Relaxed structures: Rh3Cu on amorphous ZrO2

The learned potential PET-MAD made the oxide and the electrode by melting and quenching. DFT then relaxed the atoms toward forces of 0.1 eV/Å.

A periodic stack of oxide and electrode (Cu23O84Rh69Zr42), relaxed in r2SCAN:
218
Lattice="10.5 0 0 0 10.5 0 0 0 26.5256" pbc="T T T"
O 7.074 5.418 0.005
Zr 3.809 2.618 0.111
Zr 1.489 6.005 0.256
O 8.314 7.801 0.833
Zr 9.744 9.396 0.838
Zr 7.136 1.247 0.915
Zr 10.431 2.434 0.877
O 0.706 7.779 1.034
O 0.866 4.294 1.115
O 3.943 0.55 1.216
O 5.633 2.908 1.204
O 5.455 8.291 1.296
O 0.645 0.464 1.385
O 8.368 2.989 1.419
O 5.214 5.682 1.786
O 7.929 10.077 1.755
Zr 7.122 4.614 1.856
O 2.999 2.796 2.075
O 2.464 6.085 2.15
O 2.933 8.852 2.121
Zr 2.364 0.292 2.516
Zr 7.328 8.262 2.525
Zr 4.179 7.264 2.68
O 6.258 1.147 2.94
O 7.955 6.202 2.933
O 0.28 2.671 2.971
Zr 1.146 7.715 3.044
O 9.624 8.443 3.008
Zr 1.704 4.227 3.145
Zr 4.756 2.647 3.272
O 0.345 5.818 3.558
O 6.366 3.978 3.689
O 1.194 9.717 3.83
O 9 0.87 3.938
O 5.707 7.769 3.869
O 3.425 1.104 4.105
O 3.575 4.204 4.211
O 2.824 7.387 4.341
Zr 9.171 6.248 4.608
O 7.76 9.134 4.574
Zr 7.077 0.788 4.732
Zr 9.9 9.719 4.828
Zr 9.966 2.504 4.9
O 1.249 3.581 5.129
O 8.984 4.37 5.09
O 5.426 2.214 5.275
O 0.022 7.728 5.451
Zr 6.775 3.965 5.699
O 7.223 6.205 5.659
O 7.943 2.29 5.773
Zr 6.356 8.106 5.834
O 5.644 10.151 5.825
O 0.002 0.869 6.002
Zr 3.886 0.773 6.075
Zr 3.036 4.109 6.199
Zr 2.547 7.724 6.307
O 2.581 9.794 6.295
O 4.521 7.598 6.518
O 5.044 4.471 6.753
O 2.125 5.748 6.83
O 2.95 2.281 7.048
Cu 10.233 8.073 7.545
Rh 9.274 10.497 7.474
Cu 6.524 0 7.616
Cu 6.716 6.046 7.605
Cu 1.367 10.102 7.803
Rh 7.798 8.405 8.335
Cu 0.989 6.034 8.378
Rh 5.089 8.299 8.423
Rh 7.787 4.076 8.878
Rh 5.218 4.274 8.896
Rh 8.886 6.239 8.876
Rh 7.829 1.53 9.133
Rh 0.014 1.571 9.148
Rh 2.615 1.62 9.073
Rh 2.482 8.025 9.131
Rh 5.235 1.523 9.175
Cu 6.412 6.578 9.838
Rh 3.881 10.039 9.996
Rh 9.169 9.968 9.988
Rh 0.101 7.711 10.092
Rh 6.501 9.819 10.099
Rh 2.88 5.51 10.204
Rh 1.271 9.983 10.275
Cu 10.467 5.227 10.493
Rh 1.342 3.196 10.75
Rh 3.897 3.106 10.794
Rh 4.293 7.593 10.798
Rh 6.546 3.039 10.864
Rh 9.167 3.121 10.85
Rh 8.158 7.898 11.031
Rh 5.149 5.207 11.489
Rh 7.917 5.307 11.516
Rh 2.609 1.026 11.743
Cu 7.835 0.956 11.732
Rh 10.488 1.143 11.777
Cu 5.3 0.77 11.869
Rh 1.809 7.966 11.994
Cu 10.085 9.253 12.238
Rh 1.646 5.434 12.395
Cu 6.186 7.516 12.415
Rh 9.894 6.753 12.566
Cu 3.785 9.388 12.561
Cu 7.778 9.451 13.023
Rh 5.205 3.033 13.093
Rh 2.648 3.201 13.12
Rh 0.011 3.438 13.085
Rh 7.882 3.157 13.229
Rh 3.827 6.777 13.207
Rh 6.431 5.295 13.739
Cu 1.462 9.991 13.742
Rh 9.248 0.98 13.97
Rh 3.813 0.941 14.154
Rh 6.593 1.057 14.187
Cu 9.049 5.212 14.298
Rh 5.61 9.167 14.26
Rh 1.254 7.069 14.41
Rh 7.718 7.356 14.515
Cu 9.765 8.895 14.53
Rh 4.05 4.807 14.72
Rh 1.247 1.802 14.799
Rh 1.439 4.6 14.943
Rh 3.255 8.585 15.046
Rh 6.225 3.314 15.421
Rh 5.292 6.879 15.546
Rh 9.702 3.223 15.618
Rh 7.661 9.726 15.794
Rh 3.216 2.851 16.086
Cu 10.159 0.338 16.18
Rh 9.666 6.929 16.155
Rh 1.067 8.762 16.266
Rh 5.207 1.088 16.388
Rh 7.918 1.621 16.404
Rh 7.468 5.285 16.372
Rh 2.725 0.311 16.497
Rh 2.677 6.344 16.616
Rh 5.031 9.15 16.843
Rh 4.86 4.714 17.136
Rh 0.432 4.979 17.222
Rh 7.106 7.656 17.273
Rh 0.868 2.263 17.441
Rh 9.255 9.015 17.816
Rh 8.783 3.605 17.919
Cu 6.216 2.646 18.005
Cu 2.965 8.645 18.036
Cu 2.569 4.191 18.206
Cu 4.804 6.996 18.179
Cu 6.827 10.37 18.201
Cu 3.654 1.932 18.351
Rh 8.905 6.198 18.424
Rh 0.786 7.438 18.398
Rh 0.967 10.282 18.367
Rh 9.244 1.042 18.532
O 7.091 3.401 19.533
O 5.084 5.493 19.721
O 6.001 0.091 20.019
O 2.347 4.702 20.201
O 3.956 2.063 20.284
O 8.805 5.37 20.356
Zr 6.966 6.416 20.376
O 1.468 7.204 20.422
O 8.652 1.349 20.471
Zr 0.397 5.443 20.468
Zr 5.391 3.527 20.683
Zr 1.188 9.296 20.792
O 0.22 3.346 20.879
Zr 3.525 6.53 20.869
O 3.369 8.817 20.939
Zr 8.616 3.272 21.002
Zr 4.257 0.091 21.13
O 1.922 0.7 21.143
O 7.409 8.196 21.067
Zr 7.654 10.196 21.188
Zr 2.171 2.78 21.342
O 9.747 9.46 21.404
O 5.348 6.997 21.707
O 6.842 4.743 21.765
O 3.935 4.133 21.995
O 6.248 2.394 22.305
O 0.136 5.686 22.414
O 5.889 10.021 22.533
O 3.068 6.492 22.805
O 3.749 1.024 22.903
O 8.925 3.246 23.047
O 1.204 8.761 22.991
O 8.228 0.276 23.22
Zr 6.055 8.031 23.265
O 1.888 3.129 23.353
Zr 9.751 9.304 23.455
O 8.118 8.014 23.606
Zr 6.671 4.105 23.739
Zr 3.351 4.635 23.915
O 0.199 0.604 24.04
Zr 5.611 1.144 24.036
Zr 10.196 4.818 24.133
O 4.327 8.77 24.13
O 8.195 5.386 24.18
O 5.276 5.596 24.199
Zr 2.53 7.902 24.25
Zr 2.17 0.977 24.402
Zr 9.032 1.744 24.474
O 4.762 3.112 24.516
O 1.73 5.792 24.716
O 7.122 2.377 24.944
O 6.26 7.657 25.333
O 4.049 0.937 25.355
O 10.091 3.191 25.438
O 2.301 9.667 25.408
Zr 8.297 7.056 25.502
O 9.723 8.768 25.454
O 10.067 6.011 25.808
O 6.183 0.11 25.979
O 1.901 2.116 26.062
O 3.546 4.669 26.165
O 3.385 7.371 26.199
Zr 5.161 6.194 26.294
O 9.052 0.934 26.447
Zr 4.298 9.525 26.424

A periodic stack of oxide and electrode (Cu23O84Rh69Zr42), relaxed in r2SCAN:
218
Lattice="10.5 0 0 0 10.5 0 0 0 26.6677" pbc="T T T"
Zr 1.495 3.12 0.341
Zr 6.571 5.689 0.273
O 5.295 9.95 0.354
Zr 6.552 1.127 0.474
O 2.363 1.301 0.621
Zr 8.872 3.401 0.665
O 0.127 4.742 1.014
O 2.51 6.496 1.264
Zr 8.588 8.908 1.393
O 10.316 2.201 1.479
O 10.155 7.325 1.485
Zr 1.506 8.531 1.587
O 7.283 2.845 1.745
O 8.198 5.224 1.699
O 2.856 3.535 1.88
O 5.455 5.145 2.034
O 5.223 1.397 2.129
O 10.406 9.8 2.055
O 7.924 0.313 2.243
O 2.907 9.944 2.383
Zr 3.269 1.514 2.558
O 7.466 7.847 2.566
Zr 3.419 5.396 2.736
Zr 10.113 5.754 2.891
Zr 9.932 0.987 3.121
Zr 6.975 4.388 3.243
O 1.819 7.893 3.48
O 1.386 1.582 3.617
O 5.555 9.674 3.579
O 4.286 6.995 3.684
Zr 6.574 0.976 3.818
O 1.375 5.166 3.806
Zr 3.704 8.97 3.998
O 8.455 2.063 4.128
O 8.891 4.722 4.121
O 5.874 3.012 4.161
O 9.822 7.165 4.374
Zr 6.748 8.185 4.39
O 3.763 1.072 4.548
O 3.755 4.514 4.71
O 6.641 5.958 4.736
O 7.813 9.906 4.694
O 10.261 0.386 5.208
Zr 1.089 7.552 5.396
O 2.359 9.447 5.482
Zr 1.828 1.03 5.559
O 5.036 8.224 5.675
Zr 1.823 4.434 5.757
Zr 4.741 6.14 5.79
O 0.412 2.86 5.925
Zr 8.65 5.887 5.911
O 6.356 1.413 5.997
Zr 4.88 2.801 5.965
Zr 8.925 2.278 6.12
O 2.668 6.406 6.136
O 7.883 7.776 6.148
O 0.192 5.719 6.296
O 2.845 2.698 6.354
Zr 8.932 9.575 6.357
O 8.17 4.031 6.652
O 0.125 8.603 6.733
Cu 3.952 9.396 6.839
O 5.292 4.511 6.909
O 8.494 0.751 7.316
Cu 0.701 2.799 7.924
Rh 6.506 0.82 8.164
Rh 2.84 6.299 8.315
Cu 3.954 0.754 8.383
Rh 0.145 6.192 8.42
Cu 1.445 0.578 8.477
Rh 5.505 6.069 8.464
Rh 8.863 3.784 8.654
Cu 8.101 6.18 8.73
Rh 5.41 8.855 8.733
Rh 0.137 8.871 8.794
Cu 8.007 8.809 8.889
Rh 2.701 8.865 8.87
Rh 1.593 4.399 9.598
Rh 4.112 4.51 10.015
Rh 7.807 1.974 10.17
Rh 2.621 2.076 10.226
Rh 5.202 2.069 10.222
Rh 10.47 2.063 10.182
Rh 6.8 4.399 10.193
Rh 4.078 7.269 10.409
Rh 6.664 7.301 10.447
Cu 9.857 4.999 10.523
Rh 1.41 7.15 10.454
Rh 9.363 7.465 10.559
Rh 4.08 10.092 10.63
Rh 6.677 10.194 10.565
Rh 9.298 10.227 10.703
Rh 1.357 10.167 10.79
Rh 1.198 3.496 11.978
Rh 8.951 3.379 12.097
Rh 5.367 5.714 12.061
Rh 2.749 5.796 12.111
Rh 8.015 5.884 12.163
Rh 3.783 3.308 12.259
Rh 6.385 3.145 12.44
Cu 0.165 8.538 12.438
Rh 5.389 8.495 12.415
Rh 2.775 8.568 12.373
Rh 7.966 8.6 12.381
Cu 5.456 0.713 12.501
Rh 2.904 0.781 12.539
Rh 7.997 0.961 12.572
Cu 0.188 1.166 12.719
Cu 0.128 5.772 12.669
Cu 9.196 7.188 14.077
Cu 2.118 2.345 14.196
Rh 10.319 3.432 14.231
Rh 5.027 4.571 14.244
Rh 6.601 6.849 14.211
Rh 1.567 7.234 14.225
Rh 9.344 9.93 14.17
Cu 4.634 2.012 14.318
Rh 7.852 4.369 14.256
Rh 2.321 4.748 14.343
Cu 4.067 7.091 14.337
Rh 1.528 9.845 14.315
Rh 4.188 9.851 14.346
Cu 6.726 9.86 14.266
Rh 8.003 1.584 15.056
Rh 0.281 1.256 15.491
Rh 0.025 5.651 15.508
Cu 7.896 8.382 15.802
Rh 2.937 0.846 16.009
Rh 0.058 8.274 15.983
Rh 6.312 3.302 16.063
Cu 5.399 8.465 16.113
Rh 5.649 0.694 16.197
Cu 2.778 8.618 16.217
Rh 3.689 3.447 16.259
Rh 8.989 3.574 16.537
Rh 5.284 5.809 16.473
Rh 8.067 5.945 16.485
Rh 1.16 3.571 16.556
Rh 2.498 5.957 16.634
Rh 9.164 10.38 16.742
Cu 1.168 10.253 17.552
Rh 7.528 1.835 17.838
Rh 6.931 9.773 17.779
Rh 10.232 1.872 17.961
Cu 10.307 5.497 17.952
Cu 3.997 10.215 17.955
Rh 6.589 7.255 18.06
Rh 9.083 8.012 18.08
Cu 2.372 1.975 18.151
Rh 3.993 7.403 18.152
Rh 1.283 7.791 18.173
Rh 4.966 2.262 18.283
Rh 6.882 4.492 18.274
Rh 4.127 4.74 18.441
Rh 9.118 10.498 19.231
O 4.3 9.098 19.52
O 0.334 4.854 19.77
Zr 2.153 5.79 19.948
O 8.127 8.705 20.062
O 1.192 7.734 20.235
O 5.333 2.346 20.349
O 3.061 4.043 20.267
O 7.764 4.037 20.294
Zr 6.117 8.643 20.486
Zr 9.931 8.545 20.946
Zr 2.824 8.859 20.892
Zr 3.448 2.303 21.102
Zr 9.46 4.668 21.152
O 9.85 0.142 21.337
O 2.613 0.421 21.252
O 3.396 6.823 21.261
O 9.207 6.595 21.38
O 6.33 6.987 21.63
O 6.606 10.328 21.617
Zr 6.448 3.385 21.694
O 4.511 8.884 22.124
O 1.13 9.033 22.43
O 2.038 2.632 22.647
O 5.073 4.54 22.605
O 1.265 5.758 22.609
Zr 8.382 0.171 22.807
O 10.123 3.602 22.779
Zr 1.153 0.697 22.888
O 4.719 2.01 22.868
O 7.49 2.125 22.944
O 7.817 4.691 22.918
Zr 4.558 6.627 22.927
O 8.922 8.639 22.873
Zr 7.911 6.784 23.068
Zr 5.219 0.011 23.166
O 9.865 1.112 23.817
Zr 0.863 7.49 23.815
Zr 1.295 4.21 23.857
O 2.87 7.609 24.06
O 9.597 6.34 24.183
O 6.256 7.182 24.171
O 6.927 10.096 24.172
O 2.39 0.372 24.34
Zr 8.709 3.22 24.253
O 3.856 5.424 24.526
Zr 4.563 3.443 24.575
O 4.591 9.385 24.696
O 2.665 3.3 25.334
O 0.018 3.337 25.418
O 1.347 5.758 25.391
O 4.998 1.622 25.66
O 0.297 8.08 25.69
Zr 6.314 8.737 25.695
O 5.852 4.235 25.818
O 8.385 4.792 25.837
O 7.988 2.167 25.939
Zr 3.167 6.828 25.936
Zr 3.52 0.07 26.028
Zr 9.914 6.301 26.24
O 7.897 7.365 26.526
O 5.129 7.068 26.563
O 2.699 8.778 26.64
O 7.754 9.955 26.569

A periodic stack of oxide and electrode (Cu23O84Rh69Zr42), relaxed in r2SCAN:
218
Lattice="10.5 0 0 0 10.5 0 0 0 26.5712" pbc="T T T"
O 2.981 2.254 0.124
Zr 7.572 9.574 0.093
Zr 3.918 4.261 0.213
O 5.613 5.558 0.188
Zr 7.628 2.254 0.291
O 9.632 3.24 0.309
O 1.578 8.318 0.557
O 0.887 0.836 0.769
O 6.228 0.474 1.045
O 8.723 0.667 0.975
O 2.829 5.83 1.047
O 9.482 8.836 0.989
O 7.886 6.223 1.177
O 3.428 10.26 1.291
O 0.253 5.87 1.643
O 1.417 3.39 1.778
Zr 5.89 6.799 1.838
O 6.903 8.616 1.84
O 7.559 3.171 2.088
O 4.395 8.071 2.065
Zr 2.442 1.585 2.206
Zr 9.822 3.758 2.325
O 4.184 4.051 2.321
Zr 9.313 7.124 2.351
Zr 2.425 8.619 2.423
Zr 9.975 10.461 2.481
O 4.413 1.492 2.632
Zr 5.353 9.967 2.777
Zr 2.342 5.004 2.974
O 1.506 0.001 3.084
Zr 5.825 2.839 3.134
O 0.229 8.487 3.235
O 10.062 1.975 3.284
O 8.805 5.156 3.301
O 6.123 6.242 3.681
O 2.369 6.929 3.657
O 6.548 0.961 3.757
O 3.653 9.643 3.918
O 0.56 4.37 4.108
O 8.894 10.051 4.145
O 2.332 2.143 4.34
O 8.771 7.308 4.381
O 6.105 9.025 4.526
O 3.146 4.89 4.912
O 5.678 3.385 4.976
Zr 2.513 0.111 5.218
Zr 9.381 5.402 5.198
Zr 0.38 2.514 5.277
Zr 7.323 10.442 5.334
Zr 6.51 7.19 5.383
Zr 10.098 8.698 5.368
O 0.385 0.388 5.519
O 1.812 8.68 5.713
O 9.142 3.45 5.843
Zr 2.586 6.719 5.776
Zr 3.688 3.166 6.037
O 4.045 1.104 6.115
O 0.271 6.656 6.059
O 4.594 7.058 6.064
O 7.536 5.527 6.17
O 8.034 8.649 6.298
O 7.212 1.529 6.531
O 1.69 3.56 6.635
Zr 7.051 3.523 6.741
O 5.097 3.716 7.362
Rh 10.323 10.487 7.537
Rh 1.696 1.749 7.631
Cu 2.013 9.101 7.739
Cu 3.948 0.518 7.993
Cu 10.347 6.457 8.094
Rh 4.04 7.269 8.069
Cu 8.155 9.136 8.159
Cu 7.029 0.876 8.408
Cu 1.689 4.671 8.361
Cu 5.682 9.28 8.471
Rh 5.69 3.101 9.208
Rh 8.396 2.916 9.309
Rh 10.395 8.693 9.398
Rh 1.904 7.064 9.472
Rh 3.055 2.666 9.613
Cu 1.515 0.258 9.652
Rh 0.484 2.636 9.731
Rh 3.525 9.181 9.745
Rh 4.245 5.193 9.8
Rh 9.32 0.576 9.852
Rh 7.183 5.074 9.902
Rh 9.835 4.912 10.034
Rh 8.423 7.255 10.018
Rh 5.852 7.29 10.075
Rh 5.223 0.838 10.21
Rh 7.269 9.64 10.461
Cu 1.891 4.939 10.752
Cu 10.485 6.908 11.44
Rh 1.551 8.841 11.437
Rh 6.999 3.012 11.507
Rh 3.536 7.086 11.484
Rh 3.159 0.471 11.699
Rh 4.401 3.222 11.664
Rh 5.14 9.19 11.739
Cu 0.364 0.599 11.887
Rh 9.563 2.806 11.916
Cu 9.389 9.043 11.889
Rh 1.859 2.758 11.993
Rh 5.702 5.402 12.105
Rh 8.387 5.407 12.254
Rh 8.036 0.722 12.354
Rh 7.197 7.745 12.409
Cu 0.389 4.917 12.665
Rh 5.475 1.146 12.827
Rh 3.099 5.116 13.167
Cu 1.498 7.033 13.338
Rh 3.208 9.046 13.486
Rh 4.809 7.087 13.735
Rh 1.986 0.808 13.939
Rh 9.407 7.117 13.948
Rh 0.494 9.257 13.874
Rh 6.273 3.508 13.987
Rh 3.622 2.823 14.121
Rh 5.95 9.347 14.145
Rh 9.791 1.298 14.159
Rh 1.018 3.184 14.335
Rh 8.91 3.813 14.269
Rh 7.139 6.047 14.515
Rh 8.52 9.497 14.491
Rh 7.156 1.238 14.822
Rh 4.368 0.534 15.143
Rh 0.276 5.47 15.243
Rh 4.718 5.043 15.312
Rh 2.763 6.761 15.468
Rh 2.456 9.354 15.822
Cu 2.457 4.227 16.064
Cu 5.375 7.693 16.086
Rh 0.156 0.004 16.172
Rh 2.247 1.709 16.346
Rh 5.066 2.724 16.314
Rh 0.282 7.891 16.306
Rh 7.524 3.385 16.392
Cu 6.802 9.848 16.407
Rh 10.223 3.213 16.594
Rh 8.163 7.697 16.594
Rh 8.56 1.066 17.037
Rh 6.501 5.647 17.071
Rh 9.017 5.335 17.246
Rh 4.536 9.65 17.437
Rh 1.077 5.683 17.656
Rh 4.184 4.78 17.846
Rh 2.659 7.806 17.822
Cu 6.261 1.205 18.029
Cu 1.79 3.314 18.243
Rh 2.007 10.324 18.201
Cu 3.785 1.734 18.277
Rh 9.846 9.481 18.28
Cu 0.12 1.517 18.481
Rh 5.208 7.286 18.554
Cu 7.219 9.151 18.569
Rh 8.613 3.177 18.688
Cu 7.712 6.71 19.035
O 1.79 6.582 19.402
O 5.048 1.376 19.839
O 4.43 4.431 19.963
O 2.595 9.704 20.083
Zr 4.679 9.811 20.099
O 10.201 8.451 20.163
O 7.391 3.623 20.356
O 6.745 9.658 20.439
Zr 3.523 6.173 20.477
Zr 0.793 10.261 20.704
O 4.867 7.711 20.767
Zr 5.438 3.025 20.915
Zr 0.485 6.645 20.949
O 9.957 4.849 21.004
O 7.413 6.61 21.052
Zr 8.344 8.739 21.132
O 1.541 1.623 21.335
O 1.882 4.884 21.74
Zr 0.613 3.288 21.814
Zr 8.098 4.734 21.86
O 2.125 7.416 21.869
O 9.37 10.385 21.963
O 4.264 10.425 22.192
O 4.347 5.72 22.418
O 9.641 7.334 22.372
O 4.072 2.79 22.465
O 6.399 3.952 22.623
Zr 5.897 6.982 22.571
O 1.59 9.939 22.597
O 9.317 2.925 22.745
O 6.808 1.292 22.816
O 7.259 8.732 22.983
Zr 2.801 1.104 23.078
Zr 8.825 1.036 23.55
O 4.64 8.239 23.549
O 1.677 2.94 23.626
Zr 2.943 4.684 23.603
Zr 2.543 8.359 23.607
Zr 5.75 10.088 23.623
O 7.515 6.064 23.672
Zr 5.904 2.792 24.207
Zr 9.09 7.708 24.266
O 4.53 1.21 24.424
O 2.574 6.494 24.552
O 0.681 8.096 24.734
O 4.474 4.187 24.767
O 0.03 1.278 24.851
O 9.156 9.679 24.92
O 2.462 10.204 24.903
O 7.393 1.017 25.151
O 7.483 3.699 25.268
O 9.693 6.121 25.494
O 7.504 7.739 25.625
O 5.608 9.643 25.586
O 1.884 4.437 25.698
Zr 0.584 9.885 25.849
Zr 7.556 5.665 25.851
Zr 0.921 2.643 26.101
Zr 1.207 6.447 26.252
Zr 4.516 0.702 26.464
O 5.522 2.623 26.529

A periodic stack of oxide and electrode (Cu23O84Rh69Zr42), relaxed in r2SCAN:
218
Lattice="10.5 0 0 0 10.5 0 0 0 26.1223" pbc="T T T"
O 8.858 2.074 0.01
Zr 4.295 6.071 0.064
Zr 6.818 1.466 0.174
Zr 4.213 9.469 0.428
O 2.91 4.896 0.691
O 8.115 10.035 0.778
O 0.309 3.498 0.985
O 8.455 6.851 1.032
O 0.142 8.613 1.242
O 0.188 0.745 1.252
O 5.225 0.758 1.43
O 3.656 7.59 1.388
O 0.538 6.159 1.589
O 5.931 8.598 1.645
O 2.848 10.306 1.621
O 8.156 4.12 1.778
O 5.551 5.612 1.854
Zr 9.514 2.238 2.11
Zr 1.719 4.477 2.184
O 7.566 1.492 2.307
O 2.711 2.764 2.274
Zr 1.061 9.976 2.58
Zr 9.631 7.114 2.78
Zr 7.049 10.011 2.813
Zr 3.833 1.353 2.876
Zr 4.808 7.151 3.053
Zr 6.715 4.426 3.168
O 8.657 8.861 3.262
O 0.138 3.295 3.615
O 2.973 5.684 3.599
O 10.232 0.727 3.68
O 5.285 2.971 3.765
O 8.12 5.961 3.856
O 5.313 0.277 4.044
O 2.333 0.46 4.009
O 0.573 8.473 4.05
O 6.179 8.285 4.208
O 0.218 5.911 4.324
O 3.502 8.166 4.423
O 7.861 3.269 4.535
O 5.582 5.646 4.583
O 7.788 0.267 4.788
Zr 1.941 6.876 4.896
Zr 1.035 1.843 4.993
Zr 6.425 1.783 5.146
O 2.774 2.873 5.088
Zr 9.465 4.44 5.135
Zr 9.467 9.712 5.138
Zr 4.082 4.266 5.477
Zr 4.865 9.271 5.573
Zr 7.147 6.857 5.678
O 8.652 8.139 6.101
O 0.323 0.299 6.214
O 10.468 3.142 6.3
O 2.717 5.658 6.292
O 5.576 3.137 6.444
O 8.287 5.391 6.492
O 5.632 0.397 6.557
O 5.621 7.769 6.676
Cu 1.507 0.183 7.966
Cu 1.507 5.606 8.033
Cu 9.47 8.129 8.03
Rh 4.182 0.194 8.082
Cu 9.435 0.207 8.13
Cu 1.486 2.872 8.143
Rh 4.174 2.854 8.1
Cu 6.869 2.856 8.125
Cu 9.44 2.854 8.081
Rh 4.187 5.452 8.144
Cu 4.202 8.051 8.119
Rh 6.911 0.244 8.208
Cu 9.358 5.546 8.158
Cu 1.574 8.132 8.15
Rh 2.836 1.507 9.883
Cu 0.233 4.143 9.915
Rh 2.853 4.134 9.938
Rh 5.518 4.158 9.945
Rh 0.195 6.741 9.92
Rh 2.876 9.414 9.946
Rh 0.187 1.494 9.992
Cu 5.496 1.536 10.009
Rh 8.166 1.513 9.981
Rh 8.152 4.145 9.973
Rh 2.859 6.779 10.007
Rh 5.515 6.767 10.007
Cu 8.124 6.793 9.964
Cu 8.161 9.337 9.951
Rh 0.207 9.391 9.96
Rh 5.557 9.401 9.977
Cu 4.194 2.762 11.845
Rh 1.528 0.195 11.852
Cu 4.202 0.234 11.852
Rh 6.892 0.189 11.886
Rh 1.573 2.78 11.873
Rh 6.842 2.779 11.877
Cu 9.463 2.77 11.9
Rh 1.549 5.425 11.909
Rh 4.185 5.401 11.915
Rh 6.832 5.407 11.882
Rh 9.451 5.436 11.909
Rh 1.528 8.072 11.885
Rh 4.203 8.11 11.863
Rh 6.86 8.092 11.86
Cu 9.436 8.101 11.851
Rh 0.248 1.436 13.807
Rh 2.88 1.455 13.791
Rh 5.526 1.475 13.78
Rh 8.16 1.452 13.818
Rh 0.265 4.074 13.804
Rh 2.883 4.083 13.791
Rh 5.506 4.092 13.799
Rh 8.136 4.097 13.797
Rh 0.252 6.729 13.809
Rh 2.862 6.749 13.793
Rh 5.508 6.736 13.784
Rh 8.147 6.737 13.799
Rh 0.242 9.367 13.792
Rh 2.885 9.368 13.809
Rh 5.52 9.369 13.802
Rh 8.167 9.37 13.798
Rh 4.212 0.161 15.747
Rh 4.196 2.751 15.716
Rh 6.812 2.76 15.705
Rh 1.574 5.373 15.745
Rh 4.184 5.404 15.716
Rh 6.816 5.408 15.721
Rh 9.463 5.371 15.74
Rh 4.191 8.035 15.724
Rh 1.556 8.061 15.749
Rh 6.826 8.051 15.714
Cu 1.579 0.152 15.82
Rh 6.829 0.166 15.768
Rh 9.5 0.155 15.752
Rh 1.577 2.686 15.752
Rh 9.445 2.74 15.768
Rh 9.471 8.011 15.764
Cu 8.215 1.429 17.596
Rh 0.24 4.008 17.613
Rh 8.098 3.996 17.611
Rh 2.856 4.058 17.594
Cu 5.456 4.098 17.634
Rh 2.929 6.674 17.621
Rh 5.497 6.724 17.577
Rh 8.115 6.778 17.623
Cu 2.904 9.33 17.586
Cu 8.17 9.363 17.595
Rh 2.949 1.444 17.705
Rh 0.26 6.672 17.678
Rh 0.234 9.323 17.664
Rh 5.645 1.521 17.757
Rh 5.585 9.34 17.771
O 7.433 5.458 19.389
O 0.374 2.462 19.586
O 0.596 9.476 19.681
O 2.863 0.764 19.837
O 0.52 6.245 19.776
Zr 7.125 0.119 19.926
O 5.571 1.583 19.918
O 3.009 7.921 19.895
O 4.956 4.106 20.029
O 5.621 9.079 19.958
Zr 7.024 3.515 20.126
Zr 3.747 5.883 20.147
Zr 6.937 7.298 20.111
Zr 0.384 4.303 20.381
O 8.181 1.78 20.475
Zr 0.767 0.803 20.611
O 8.191 8.846 20.567
Zr 3.793 2.469 20.772
O 2.491 4.365 20.828
Zr 1.032 7.883 20.813
Zr 3.812 9.608 20.778
O 8.915 4.317 21.104
O 5.37 6.479 21.291
O 9.751 0.23 21.82
O 1.82 1.93 21.953
O 2.057 9.426 21.992
O 6.956 0.011 22.091
O 6.655 3.083 22.13
O 2.646 6.737 22.113
O 4.206 0.807 22.16
O 7.726 6.854 22.207
O 10.267 7.707 22.395
O 0.516 4.942 22.451
Zr 8.309 1.605 22.621
O 4.598 8.695 22.599
O 3.884 3.356 22.697
Zr 8.691 8.938 22.659
Zr 9.015 5.245 22.872
Zr 2.454 4.924 23.114
Zr 5.851 6.877 23.304
O 9.29 3.142 23.527
Zr 5.479 10.42 23.575
Zr 2.613 8.296 23.727
Zr 2.692 1.584 23.8
Zr 5.653 3.405 23.879
O 7.207 4.994 23.934
O 6.869 8.566 23.869
O 8.883 0.003 24.075
O 4.512 5.351 24.125
O 6.874 1.598 24.173
O 1.898 3.45 24.452
O 1.886 6.434 24.642
O 3.398 10.146 24.585
O 4.524 1.861 24.689
O 0.84 1.157 24.773
O 4.233 7.83 25.024
O 9.171 8.152 25.005
O 1.108 8.854 25.012
O 9.631 5.271 25.101
Zr 0.028 3.017 25.166
O 6.37 6.576 25.62
O 5.954 10.069 25.557
Zr 10.105 10.179 25.673
Zr 0.273 7.047 25.839
O 6.326 3.512 25.971
Zr 7.356 8.404 25.963
Zr 7.76 5.097 26.098
